Relaxed structures from a DFT study of the reaction O-H* + SiPh(OMe)3 → O-SiPh(OMe)2* + MeOH (first ligand exchange) on hydroxylated monoclinic HfO2(-111), with 2.3 terminal OH and 2.3 bridging OH per nm²

They can include metastable forms and reference structures, such as a clean host or a free molecule. Learned potentials proposed many of the starting structures, and made any amorphous part.

A slab (C9H26Hf36O81Si), relaxed in r2SCAN+rVV10 with the first 45 atoms held:
153
Lattice="11.8704 0 0 -4.9449 11.0328 0 0 0 30" pbc="T T F"
H 5.751 0.775 6.004
H 0.148 4.439 6
H 6.411 8.122 6.001
O 6.536 0.742 6.556
O 0.933 4.409 6.553
O 7.196 8.091 6.554
H 7.313 2.317 6.789
H 1.708 5.995 6.787
H -3.897 9.674 6.787
O 7.827 3.063 7.194
O 2.221 6.74 7.193
O -3.384 10.418 7.194
O 10.59 0.437 7.717
O 4.985 4.115 7.717
O -0.62 7.793 7.717
O 4.18 0.523 7.891
O -1.425 4.201 7.891
O 4.84 7.878 7.891
O 1.743 1.992 8.309
Hf 9.5 2.307 8.263
O 8.008 5.67 8.308
Hf 3.895 5.984 8.263
O 2.403 9.348 8.307
Hf -1.71 9.662 8.263
Hf 6.26 0.164 8.485
O 8.253 0.694 8.528
Hf 3.756 2.563 8.468
Hf 0.655 3.841 8.484
O 2.648 4.372 8.528
Hf -1.849 6.241 8.467
Hf 6.92 7.519 8.484
O -2.957 8.05 8.527
Hf 4.416 9.918 8.467
Hf 0.508 0.409 8.787
Hf 6.774 4.087 8.787
Hf 1.168 7.764 8.787
O 5.817 2.115 9.188
O 0.213 5.793 9.187
O 6.478 9.47 9.187
O -0.555 2.245 9.378
O 5.71 5.923 9.378
O 0.105 9.6 9.378
O 8.502 3.201 9.729
O 2.897 6.879 9.728
O -2.708 10.556 9.728
O 3.699 2.758 10.432
O -1.898 6.45 10.431
O 4.35 10.117 10.44
O 6.618 0.143 10.793
O 1.01 3.836 10.789
O 7.266 7.508 10.792
O 0.202 0.297 10.939
O 6.469 3.969 10.944
O 0.868 7.656 10.936
Hf 5.499 1.968 11.293
Hf -0.113 5.661 11.296
Hf 6.135 9.343 11.32
Hf -0.267 2.277 11.539
Hf 0.391 9.632 11.54
O 4.223 0.411 11.631
O -1.379 4.093 11.608
Hf 5.999 5.955 11.565
O 4.885 7.763 11.628
O 9.63 1.677 11.677
Hf 8.514 3.491 11.744
O 4.017 5.362 11.679
O -1.593 9.038 11.668
Hf -2.705 10.845 11.749
Hf 2.916 7.179 11.754
Hf 8.386 0.101 12.013
Hf 2.759 3.795 11.975
Hf -2.857 7.475 11.976
O 1.77 1.792 12.343
O 8.049 5.476 12.322
O 2.417 9.147 12.37
O 7.246 1.934 12.513
O 1.643 5.649 12.516
O -3.987 9.304 12.517
O 4.549 3.004 12.829
O -1.057 6.689 12.843
O 5.202 10.343 12.882
O -0.272 2.551 13.563
O 5.987 6.165 13.598
O 0.355 9.856 13.578
O 8.802 3.535 13.899
O -2.442 10.878 13.918
O 3.227 7.252 13.973
O 2.411 3.648 14.065
O -3.194 7.337 14.069
O 3.094 10.985 14.13
Hf 1.461 1.686 14.492
Hf 7.742 5.347 14.476
Hf 2.082 9.046 14.515
O 5.585 1.377 14.71
O 0.007 5.084 14.731
Hf 7.578 1.938 14.786
Hf 4.491 3.192 14.786
Hf 1.995 5.606 14.781
Hf -1.119 6.9 14.802
O 6.177 8.746 14.812
Hf -3.667 9.273 14.795
Hf 5.136 10.619 14.931
O 0.224 0.107 14.995
Hf -1.26 3.497 15.011
O 6.507 3.753 15.002
O 0.895 7.45 15.01
Hf -0.634 10.828 15.023
Hf 5.005 7.098 15.132
O 9.657 1.628 15.381
O 4.054 5.18 15.371
O -1.58 8.927 15.395
O 3.25 1.659 15.567
O -2.321 5.345 15.555
O 3.797 9.028 15.806
O 0.406 2.724 16.091
O 6.798 6.333 16.06
O 1.029 10.107 16.062
H 0.929 3.475 16.481
H 7.273 7.089 16.49
H 1.547 10.843 16.484
O 7.309 1.34 16.713
O 1.717 5.002 16.72
O 7.973 8.69 16.74
O 5.135 10.394 17.142
H 8.125 1.245 17.212
H 2.535 4.904 17.215
H -3.067 8.649 17.224
O 4.594 7.355 17.259
H 11.227 1.035 17.415
H 1.913 7.165 17.654
Si 4.239 9.01 17.656
H 5.04 5.425 17.761
C 10.972 0.138 17.974
C 1.62 8.059 18.194
H 6.919 10.584 18.181
C 4.95 6.387 18.262
C 2.504 9.135 18.323
H -0.32 7.253 18.623
H 5.899 6.655 18.719
C 0.34 8.109 18.731
H 10.472 0.391 18.908
H 4.165 6.355 19.018
C 2.073 10.25 19.049
O 5.085 9 19.112
H 7.688 0.057 19.208
C -0.089 9.248 19.402
C 0.785 10.319 19.565
H -1.091 9.297 19.814
H 5.408 0.172 20.101
H 3.663 8.248 20.445
C 4.681 8.647 20.41
H 5.364 7.894 20.818
H 4.716 9.526 21.062

A slab (C9H26Hf36O81Si), relaxed in r2SCAN+rVV10 with the first 45 atoms held:
153
Lattice="11.8704 0 0 -4.9449 11.0328 0 0 0 30" pbc="T T F"
H 5.751 0.775 6.004
H 0.148 4.439 6
H 6.411 8.122 6.001
O 6.536 0.742 6.556
O 0.933 4.409 6.553
O 7.196 8.091 6.554
H 7.313 2.317 6.789
H 1.708 5.995 6.787
H -3.897 9.674 6.787
O 7.827 3.063 7.194
O 2.221 6.74 7.193
O -3.384 10.418 7.194
O 10.59 0.437 7.717
O 4.985 4.115 7.717
O -0.62 7.793 7.717
O 4.18 0.523 7.891
O -1.425 4.201 7.891
O 4.84 7.878 7.891
O 1.743 1.992 8.309
Hf 9.5 2.307 8.263
O 8.008 5.67 8.308
Hf 3.895 5.984 8.263
O 2.403 9.348 8.307
Hf -1.71 9.662 8.263
Hf 6.26 0.164 8.485
O 8.253 0.694 8.528
Hf 3.756 2.563 8.468
Hf 0.655 3.841 8.484
O 2.648 4.372 8.528
Hf -1.849 6.241 8.467
Hf 6.92 7.519 8.484
O -2.957 8.05 8.527
Hf 4.416 9.918 8.467
Hf 0.508 0.409 8.787
Hf 6.774 4.087 8.787
Hf 1.168 7.764 8.787
O 5.817 2.115 9.188
O 0.213 5.793 9.187
O 6.478 9.47 9.187
O -0.555 2.245 9.378
O 5.71 5.923 9.378
O 0.105 9.6 9.378
O 8.502 3.201 9.729
O 2.897 6.879 9.728
O -2.708 10.556 9.728
O 3.699 2.758 10.432
O -1.898 6.45 10.432
O 4.35 10.117 10.44
O 6.618 0.143 10.794
O 1.01 3.836 10.789
O 7.266 7.508 10.792
O 0.202 0.297 10.939
O 6.469 3.97 10.945
O 0.868 7.656 10.936
Hf 5.499 1.968 11.293
Hf -0.113 5.661 11.295
Hf 6.135 9.342 11.319
Hf -0.267 2.277 11.539
Hf 0.391 9.633 11.54
O 4.223 0.411 11.631
O -1.379 4.093 11.608
Hf 5.999 5.955 11.565
O 4.885 7.763 11.628
O 9.63 1.677 11.678
Hf 8.514 3.491 11.743
O 4.017 5.361 11.679
O -1.592 9.038 11.668
Hf -2.705 10.846 11.749
Hf 2.916 7.179 11.754
Hf 8.386 0.101 12.014
Hf 2.759 3.795 11.975
Hf -2.857 7.476 11.975
O 1.77 1.792 12.343
O 8.049 5.477 12.323
O 2.417 9.147 12.37
O 7.246 1.935 12.514
O 1.642 5.649 12.516
O -3.986 9.304 12.516
O 4.549 3.004 12.829
O -1.057 6.688 12.843
O 5.202 10.343 12.882
O -0.272 2.551 13.563
O 5.987 6.165 13.598
O 0.354 9.857 13.577
O 8.802 3.535 13.898
O -2.442 10.878 13.918
O 3.227 7.251 13.973
O 2.411 3.648 14.065
O -3.194 7.338 14.07
O 3.094 10.985 14.13
Hf 1.46 1.686 14.492
Hf 7.743 5.348 14.475
Hf 2.082 9.046 14.515
O 5.585 1.377 14.71
O 0.007 5.085 14.732
Hf 7.578 1.938 14.785
Hf 4.492 3.192 14.786
Hf 1.995 5.605 14.781
Hf -1.119 6.9 14.802
O 6.177 8.746 14.813
Hf -3.666 9.273 14.795
Hf 5.136 10.619 14.931
O 0.224 0.107 14.995
Hf -1.26 3.498 15.011
O 6.507 3.753 15.001
O 0.895 7.45 15.01
Hf -0.634 10.828 15.024
Hf 5.005 7.098 15.131
O 9.657 1.629 15.381
O 4.054 5.18 15.372
O -1.58 8.927 15.395
O 3.25 1.659 15.567
O -2.321 5.345 15.555
O 3.797 9.028 15.806
O 0.406 2.724 16.091
O 6.798 6.334 16.059
O 1.03 10.107 16.061
H 0.929 3.475 16.48
H 7.273 7.089 16.489
H 1.548 10.844 16.483
O 7.31 1.341 16.713
O 1.717 4.999 16.72
O 7.974 8.69 16.74
O 5.134 10.393 17.142
H 8.127 1.248 17.211
H 2.537 4.9 17.213
H -3.065 8.648 17.221
O 4.595 7.356 17.259
H 11.229 1.033 17.414
H 1.918 7.158 17.655
Si 4.238 9.01 17.656
H 5.044 5.427 17.761
C 10.972 0.137 17.974
C 1.619 8.055 18.186
H 6.918 10.582 18.182
C 4.954 6.388 18.261
C 2.501 9.133 18.319
H -0.327 7.252 18.592
H 5.903 6.658 18.718
C 0.332 8.108 18.705
H 10.473 0.391 18.907
H 4.169 6.355 19.019
C 2.06 10.251 19.034
O 5.081 9.002 19.114
H 7.673 0.058 19.197
C -0.107 9.252 19.361
C 0.765 10.323 19.53
H -1.116 9.305 19.755
H 5.381 0.181 20.054
H 3.654 8.26 20.449
C 4.68 8.64 20.41
H 5.351 7.871 20.806
H 4.737 9.511 21.072

A slab (C9H26Hf36O81Si), relaxed in r2SCAN+rVV10 with the first 45 atoms held:
153
Lattice="11.8704 0 0 -4.9449 11.0328 0 0 0 30" pbc="T T F"
H 5.751 0.775 6.004
H 0.148 4.439 6
H 6.411 8.122 6.001
O 6.536 0.742 6.556
O 0.933 4.409 6.553
O 7.196 8.091 6.554
H 7.313 2.317 6.789
H 1.708 5.995 6.787
H -3.897 9.674 6.787
O 7.827 3.063 7.194
O 2.221 6.74 7.193
O -3.384 10.418 7.194
O 10.59 0.437 7.717
O 4.985 4.115 7.717
O -0.62 7.793 7.717
O 4.18 0.523 7.891
O -1.425 4.201 7.891
O 4.84 7.878 7.891
O 1.743 1.992 8.309
Hf 9.5 2.307 8.263
O 8.008 5.67 8.308
Hf 3.895 5.984 8.263
O 2.403 9.348 8.307
Hf -1.71 9.662 8.263
Hf 6.26 0.164 8.485
O 8.253 0.694 8.528
Hf 3.756 2.563 8.468
Hf 0.655 3.841 8.484
O 2.648 4.372 8.528
Hf -1.849 6.241 8.467
Hf 6.92 7.519 8.484
O -2.957 8.05 8.527
Hf 4.416 9.918 8.467
Hf 0.508 0.409 8.787
Hf 6.774 4.087 8.787
Hf 1.168 7.764 8.787
O 5.817 2.115 9.188
O 0.213 5.793 9.187
O 6.478 9.47 9.187
O -0.555 2.245 9.378
O 5.71 5.923 9.378
O 0.105 9.6 9.378
O 8.502 3.201 9.729
O 2.897 6.879 9.728
O -2.708 10.556 9.728
O 3.699 2.759 10.431
O -1.898 6.457 10.434
O 4.348 10.112 10.438
O 6.617 0.142 10.791
O 1.01 3.839 10.791
O 7.268 7.508 10.791
O 0.202 0.296 10.939
O 6.469 3.97 10.944
O 0.867 7.656 10.935
Hf 5.497 1.966 11.292
Hf -0.117 5.665 11.298
Hf 6.141 9.341 11.316
Hf -0.265 2.277 11.538
Hf 0.39 9.632 11.542
O 4.223 0.409 11.63
O -1.379 4.094 11.606
Hf 6.001 5.953 11.558
O 4.888 7.761 11.635
O 9.63 1.676 11.676
Hf 8.515 3.49 11.741
O 4.019 5.362 11.68
O -1.592 9.038 11.675
Hf 2.916 7.18 11.751
Hf -2.707 10.841 11.756
Hf 8.383 0.099 12.006
Hf 2.757 3.796 11.976
Hf -2.861 7.48 11.99
O 1.773 1.789 12.34
O 8.053 5.479 12.32
O 2.416 9.146 12.369
O 7.245 1.934 12.511
O 1.645 5.654 12.517
O -3.989 9.303 12.524
O 4.547 2.999 12.825
O -1.065 6.689 12.85
O 5.204 10.342 12.87
O -0.267 2.551 13.558
O 5.997 6.151 13.594
O 0.368 9.866 13.584
O 8.799 3.542 13.889
O -2.44 10.883 13.931
O 3.227 7.265 13.978
O 2.403 3.643 14.064
O -3.211 7.333 14.093
O 3.095 10.982 14.124
Hf 1.467 1.689 14.492
Hf 7.752 5.337 14.471
Hf 2.077 9.053 14.519
O 5.586 1.364 14.707
O 0.013 5.085 14.723
Hf 7.575 1.937 14.782
Hf 4.491 3.181 14.782
Hf 1.996 5.608 14.787
Hf -1.12 6.902 14.811
O 6.17 8.745 14.847
Hf -3.657 9.272 14.848
Hf 5.146 10.648 14.903
O 0.222 0.114 14.986
Hf -1.256 3.505 15
O 6.508 3.746 15.001
O 0.9 7.453 15.015
Hf -0.635 10.82 15.038
Hf 5.003 7.078 15.099
O 9.655 1.644 15.349
O 4.056 5.162 15.331
O -1.559 8.91 15.348
O 3.253 1.659 15.575
O -2.321 5.336 15.557
O 3.825 9.05 15.814
O 0.401 2.729 16.092
O 6.789 6.312 16.077
O 1.037 10.092 16.089
H 0.921 3.477 16.484
H 7.307 7.01 16.521
H 1.554 10.843 16.493
O 7.308 1.322 16.704
O 1.707 5.038 16.728
O -3.8 8.865 16.803
O 5.057 10.532 17.101
H 8.114 1.186 17.21
O 4.407 7.259 17.176
H 2.505 4.96 17.256
H 7.31 8.969 17.388
Si 4.332 8.995 17.544
H 10.748 1.339 17.577
H 4.613 5.297 17.696
H 1.897 7.343 17.822
H 6.903 11.031 17.932
C 10.808 0.323 17.96
C 4.701 6.272 18.172
C 1.75 8.236 18.421
H 5.716 6.392 18.543
C 2.752 9.213 18.493
O 5.581 8.82 18.683
H 10.44 0.271 18.982
H 3.985 6.368 18.991
H -0.23 7.641 18.99
C 0.536 8.403 19.074
H 8.194 0.101 19.346
C 2.497 10.355 19.26
C 0.296 9.556 19.812
C 1.281 10.531 19.908
C 5.496 8.623 20.076
H -0.658 9.695 20.308
H 6.198 7.843 20.381
H 4.489 8.333 20.391
H 6.045 0.401 20.481
H 5.761 9.546 20.605

A slab (C9H26Hf36O81Si), relaxed in r2SCAN+rVV10 with the first 45 atoms held:
153
Lattice="11.8704 0 0 -4.9449 11.0328 0 0 0 30" pbc="T T F"
H 5.751 0.775 6.004
H 0.148 4.439 6
H 6.411 8.122 6.001
O 6.536 0.742 6.556
O 0.933 4.409 6.553
O 7.196 8.091 6.554
H 7.313 2.317 6.789
H 1.708 5.995 6.787
H -3.897 9.674 6.787
O 7.827 3.063 7.194
O 2.221 6.74 7.193
O -3.384 10.418 7.194
O 10.59 0.437 7.717
O 4.985 4.115 7.717
O -0.62 7.793 7.717
O 4.18 0.523 7.891
O -1.425 4.201 7.891
O 4.84 7.878 7.891
O 1.743 1.992 8.309
Hf 9.5 2.307 8.263
O 8.008 5.67 8.308
Hf 3.895 5.984 8.263
O 2.403 9.348 8.307
Hf -1.71 9.662 8.263
Hf 6.26 0.164 8.485
O 8.253 0.694 8.528
Hf 3.756 2.563 8.468
Hf 0.655 3.841 8.484
O 2.648 4.372 8.528
Hf -1.849 6.241 8.467
Hf 6.92 7.519 8.484
O -2.957 8.05 8.527
Hf 4.416 9.918 8.467
Hf 0.508 0.409 8.787
Hf 6.774 4.087 8.787
Hf 1.168 7.764 8.787
O 5.817 2.116 9.188
O 0.213 5.793 9.187
O 6.478 9.47 9.187
O -0.556 2.245 9.378
O 5.71 5.923 9.378
O 0.104 9.6 9.378
O 8.502 3.201 9.728
O 2.897 6.879 9.728
O -2.708 10.556 9.728
O 3.698 2.757 10.432
O -1.898 6.45 10.431
O 4.35 10.117 10.44
O 6.617 0.143 10.794
O 1.01 3.836 10.789
O 7.266 7.508 10.792
O 0.202 0.297 10.939
O 6.469 3.969 10.945
O 0.868 7.656 10.936
Hf 5.499 1.968 11.294
Hf -0.113 5.661 11.296
Hf 6.135 9.342 11.319
Hf -0.267 2.277 11.539
Hf 0.391 9.632 11.54
O 4.223 0.411 11.631
O -1.38 4.093 11.608
Hf 5.999 5.954 11.565
O 4.885 7.763 11.628
O 9.63 1.677 11.677
Hf 8.513 3.491 11.744
O 4.017 5.361 11.678
O -1.592 9.038 11.668
Hf -2.705 10.846 11.749
Hf 2.916 7.179 11.754
Hf 8.385 0.1 12.013
Hf 2.758 3.795 11.975
Hf -2.857 7.476 11.975
O 1.769 1.791 12.343
O 8.05 5.476 12.323
O 2.417 9.147 12.37
O 7.245 1.935 12.514
O 1.642 5.648 12.516
O -3.986 9.304 12.516
O 4.549 3.005 12.829
O -1.057 6.689 12.844
O 5.202 10.344 12.882
O -0.273 2.551 13.563
O 5.987 6.164 13.598
O 0.355 9.856 13.578
O 8.801 3.535 13.898
O -2.443 10.877 13.918
O 3.226 7.251 13.973
O 2.41 3.648 14.065
O -3.194 7.337 14.07
O 3.094 10.985 14.13
Hf 1.46 1.686 14.492
Hf 7.742 5.347 14.475
Hf 2.081 9.046 14.516
O 5.585 1.377 14.71
O 0.007 5.084 14.731
Hf 7.578 1.938 14.786
Hf 4.492 3.192 14.787
Hf 1.995 5.604 14.781
Hf -1.119 6.9 14.802
O 6.177 8.746 14.811
Hf -3.667 9.272 14.795
Hf 5.135 10.619 14.93
O 0.224 0.107 14.994
Hf -1.26 3.497 15.011
O 6.507 3.752 15.002
O 0.894 7.45 15.011
Hf -0.634 10.829 15.023
Hf 5.005 7.098 15.13
O 9.656 1.629 15.381
O 4.053 5.18 15.372
O -1.58 8.927 15.394
O 3.25 1.659 15.567
O -2.321 5.345 15.555
O 3.797 9.029 15.805
O 0.406 2.724 16.091
O 6.798 6.333 16.059
O 1.027 10.106 16.064
H 0.929 3.475 16.48
H 7.272 7.089 16.489
H 1.546 10.843 16.484
O 7.308 1.337 16.713
O 1.716 4.998 16.72
O 7.972 8.69 16.74
O 5.136 10.394 17.142
H 8.124 1.243 17.212
H 2.534 4.899 17.215
H -3.067 8.648 17.223
O 4.596 7.357 17.258
H 11.231 1.034 17.413
H 1.922 7.163 17.649
Si 4.241 9.011 17.656
H 5.037 5.426 17.76
C 10.973 0.138 17.974
C 1.628 8.052 18.195
H 6.919 10.583 18.183
C 4.953 6.388 18.26
C 2.506 9.132 18.326
H -0.304 7.232 18.632
H 5.905 6.653 18.713
C 0.351 8.09 18.741
H 10.472 0.393 18.906
H 4.17 6.359 19.019
O 5.089 8.999 19.111
C 2.072 10.241 19.059
H 7.684 0.051 19.217
C -0.079 9.222 19.424
C 0.788 10.298 19.585
H -1.077 9.261 19.846
H 5.411 0.145 20.13
C 4.696 8.646 20.412
H 3.658 8.299 20.462
H 5.347 7.853 20.796
H 4.791 9.512 21.075

A slab (C8H22Hf36O80Si), relaxed in r2SCAN+rVV10 with the first 45 atoms held:
147
Lattice="11.8704 0 0 -4.9449 11.0328 0 0 0 30" pbc="T T F"
H 5.751 0.775 6.004
H 0.148 4.439 6
H 6.411 8.122 6.001
O 6.536 0.742 6.556
O 0.933 4.409 6.553
O 7.196 8.091 6.554
H 7.313 2.317 6.789
H 1.708 5.995 6.787
H -3.897 9.674 6.787
O 7.827 3.063 7.194
O 2.221 6.74 7.193
O -3.384 10.418 7.194
O 10.59 0.437 7.717
O 4.985 4.115 7.717
O -0.62 7.793 7.717
O 4.18 0.523 7.891
O -1.425 4.201 7.891
O 4.84 7.878 7.891
O 1.743 1.992 8.309
Hf 9.5 2.307 8.263
O 8.008 5.67 8.308
Hf 3.895 5.984 8.263
O 2.403 9.348 8.307
Hf -1.71 9.662 8.263
Hf 6.26 0.164 8.485
O 8.253 0.694 8.528
Hf 3.756 2.563 8.468
Hf 0.655 3.841 8.484
O 2.648 4.372 8.528
Hf -1.849 6.241 8.467
Hf 6.92 7.519 8.484
O -2.957 8.05 8.527
Hf 4.416 9.918 8.467
Hf 0.508 0.409 8.787
Hf 6.774 4.087 8.787
Hf 1.168 7.764 8.787
O 5.817 2.115 9.188
O 0.213 5.793 9.187
O 6.478 9.47 9.187
O -0.555 2.245 9.378
O 5.71 5.923 9.378
O 0.105 9.6 9.378
O 8.502 3.201 9.729
O 2.897 6.879 9.728
O -2.708 10.556 9.728
O 3.697 2.761 10.43
O -1.911 6.448 10.436
O 4.362 10.121 10.435
O 6.609 0.142 10.79
O 1.007 3.823 10.786
O 7.283 7.506 10.799
O 0.208 0.294 10.942
O 6.473 3.981 10.937
O 0.865 7.662 10.944
Hf 5.493 1.974 11.289
Hf -0.123 5.662 11.306
Hf 6.155 9.329 11.293
Hf -0.267 2.275 11.536
Hf 6 5.962 11.542
O 4.224 0.414 11.627
O -1.383 4.083 11.607
O 4.885 7.772 11.606
Hf 0.387 9.635 11.59
O 9.627 1.672 11.673
Hf 8.511 3.487 11.749
O 4.022 5.367 11.673
Hf 2.901 7.181 11.749
O -1.588 9.034 11.693
Hf -2.69 10.847 11.754
Hf 8.358 0.116 11.981
Hf 2.756 3.808 11.966
Hf -2.825 7.456 12.013
O 1.778 1.789 12.353
O 8.037 5.466 12.365
O 2.425 9.158 12.362
O 7.227 1.943 12.497
O 1.631 5.638 12.497
O -3.973 9.305 12.524
O 4.56 3.02 12.828
O -1.062 6.647 12.859
O 5.207 10.342 12.853
O -0.274 2.534 13.565
O 5.992 6.243 13.576
O 0.351 9.883 13.626
O 8.801 3.479 13.894
O 3.218 7.2 13.91
O 2.427 3.691 14.049
O -2.389 10.881 13.962
O -3.15 7.338 14.13
O 3.092 11.031 14.082
Hf 1.475 1.695 14.492
Hf 7.743 5.348 14.494
Hf 2.102 9.039 14.507
O 5.599 1.43 14.777
Hf 7.592 1.93 14.806
Hf 4.504 3.263 14.779
O 0.004 5.041 14.787
Hf 1.995 5.61 14.794
O 6.264 8.764 14.801
Hf -3.66 9.311 14.766
Hf 5.134 10.573 14.812
Hf -1.095 6.807 14.9
O 0.229 0.111 14.983
Hf -1.268 3.427 15.035
O 6.517 3.791 14.994
Hf 4.998 7.152 15.038
O 0.919 7.429 14.973
Hf -0.602 10.919 15.152
O 9.667 1.56 15.431
O 4.07 5.269 15.419
O 3.265 1.772 15.521
O 9.506 5.225 15.539
O -1.506 8.912 15.464
O 3.923 9.017 15.565
O 0.431 2.697 16.098
O 6.703 6.394 16.106
O 1.157 10.081 16.088
H 0.951 3.452 16.482
H 7.241 7.101 16.516
H 1.666 10.808 16.524
O 1.737 4.991 16.726
O -3.605 8.776 16.735
O 7.325 1.387 16.753
O -1.237 7.248 17.069
O -1.47 10.536 17.124
H 2.543 4.952 17.248
Si -2.024 8.826 17.189
H 8.127 1.364 17.282
H 3.231 1.444 17.731
H -0.564 5.413 17.677
C -1.204 6.208 18.06
C 3.336 0.463 18.188
H -2.212 5.833 18.247
H 2.451 0.235 18.778
H 4.216 0.433 18.83
H -0.774 6.587 18.983
C -2.074 8.792 19.083
H 7.674 8.504 19.192
H 0.049 9.065 19.354
C -3.279 8.604 19.763
C -0.909 8.924 19.851
C -3.325 8.555 21.154
C -0.945 8.876 21.238
H 7.597 8.412 21.66
H -0.029 8.981 21.809
C -2.158 8.691 21.894
H -2.191 8.654 22.977

A slab (C8H22Hf36O80Si), relaxed in r2SCAN+rVV10 with the first 45 atoms held:
147
Lattice="11.8704 0 0 -4.9449 11.0328 0 0 0 30" pbc="T T F"
H 5.751 0.775 6.004
H 0.148 4.439 6
H 6.411 8.122 6.001
O 6.536 0.742 6.556
O 0.933 4.409 6.553
O 7.196 8.091 6.554
H 7.313 2.317 6.789
H 1.708 5.995 6.787
H -3.897 9.674 6.787
O 7.827 3.063 7.194
O 2.221 6.74 7.193
O -3.384 10.418 7.194
O 10.59 0.437 7.717
O 4.985 4.115 7.717
O -0.62 7.793 7.717
O 4.18 0.523 7.891
O -1.425 4.201 7.891
O 4.84 7.878 7.891
O 1.743 1.992 8.309
Hf 9.5 2.307 8.263
O 8.008 5.67 8.308
Hf 3.895 5.984 8.263
O 2.403 9.348 8.307
Hf -1.71 9.662 8.263
Hf 6.26 0.164 8.485
O 8.253 0.694 8.528
Hf 3.756 2.563 8.468
Hf 0.655 3.841 8.484
O 2.648 4.372 8.528
Hf -1.849 6.241 8.467
Hf 6.92 7.519 8.484
O -2.957 8.05 8.527
Hf 4.416 9.918 8.467
Hf 0.508 0.409 8.787
Hf 6.774 4.087 8.787
Hf 1.168 7.764 8.787
O 5.817 2.115 9.188
O 0.213 5.793 9.187
O 6.478 9.47 9.187
O -0.555 2.245 9.378
O 5.71 5.923 9.378
O 0.105 9.6 9.378
O 8.502 3.201 9.729
O 2.897 6.879 9.728
O -2.708 10.556 9.728
O 3.697 2.761 10.43
O -1.911 6.448 10.436
O 4.362 10.121 10.435
O 6.609 0.142 10.79
O 1.007 3.824 10.786
O 7.283 7.505 10.799
O 0.208 0.293 10.942
O 6.474 3.982 10.937
O 0.865 7.662 10.944
Hf 5.493 1.974 11.289
Hf -0.124 5.663 11.306
Hf 6.155 9.329 11.293
Hf -0.267 2.275 11.536
Hf 6 5.962 11.542
O 4.223 0.414 11.628
O -1.383 4.082 11.607
O 4.885 7.772 11.605
Hf 0.388 9.635 11.589
O 9.627 1.672 11.672
Hf 8.511 3.486 11.749
O 4.022 5.367 11.672
Hf 2.902 7.181 11.749
O -1.588 9.034 11.691
Hf -2.69 10.845 11.753
Hf 8.358 0.116 11.982
Hf 2.756 3.809 11.965
Hf -2.824 7.456 12.014
O 1.779 1.788 12.352
O 8.037 5.467 12.366
O 2.425 9.159 12.362
O 7.227 1.943 12.496
O 1.631 5.639 12.497
O -3.973 9.304 12.525
O 4.56 3.02 12.828
O -1.062 6.647 12.86
O 5.208 10.342 12.854
O -0.275 2.533 13.565
O 5.993 6.245 13.576
O 0.351 9.881 13.625
O 8.801 3.477 13.894
O 3.218 7.2 13.91
O 2.427 3.691 14.048
O -2.39 10.878 13.961
O -3.148 7.34 14.133
O 3.093 11.031 14.084
Hf 1.476 1.695 14.489
Hf 7.742 5.347 14.494
Hf 2.101 9.039 14.507
O 5.6 1.432 14.776
Hf 7.593 1.93 14.807
Hf 4.503 3.262 14.779
O 0.005 5.041 14.787
Hf 1.996 5.61 14.793
O 6.264 8.764 14.804
Hf -3.661 9.31 14.77
Hf 5.134 10.573 14.813
Hf -1.095 6.806 14.903
O 0.23 0.112 14.985
Hf -1.267 3.426 15.035
O 6.517 3.792 14.992
Hf 4.998 7.152 15.038
O 0.92 7.429 14.974
Hf -0.603 10.921 15.147
O 9.667 1.56 15.432
O 4.07 5.27 15.418
O 3.265 1.771 15.517
O 9.506 5.222 15.536
O -1.5 8.913 15.469
O 3.922 9.017 15.566
O 0.433 2.696 16.098
O 6.704 6.394 16.107
O 1.155 10.082 16.087
H 0.953 3.455 16.478
H 7.241 7.101 16.517
H 1.663 10.806 16.527
O 1.738 4.987 16.726
O -3.602 8.78 16.741
O 7.322 1.396 16.756
O -1.248 7.241 17.065
O -1.477 10.552 17.113
H 2.543 4.945 17.247
Si -2.019 8.833 17.187
H 8.123 1.373 17.288
H -0.52 5.434 17.694
H 2.453 1.192 17.79
C 3.272 0.546 18.102
C -1.215 6.195 18.05
H 4.19 1.132 18.182
H -2.213 5.774 18.183
H -0.85 6.585 18.997
H 3.048 0.093 19.063
C -2.029 8.792 19.08
H 7.733 8.43 19.233
H 0.087 9.143 19.303
C -3.21 8.547 19.783
C -0.849 8.948 19.821
C -3.217 8.461 21.174
C -0.848 8.864 21.207
H 7.723 8.272 21.699
H 0.077 8.989 21.758
C -2.037 8.617 21.888
H -2.041 8.55 22.969
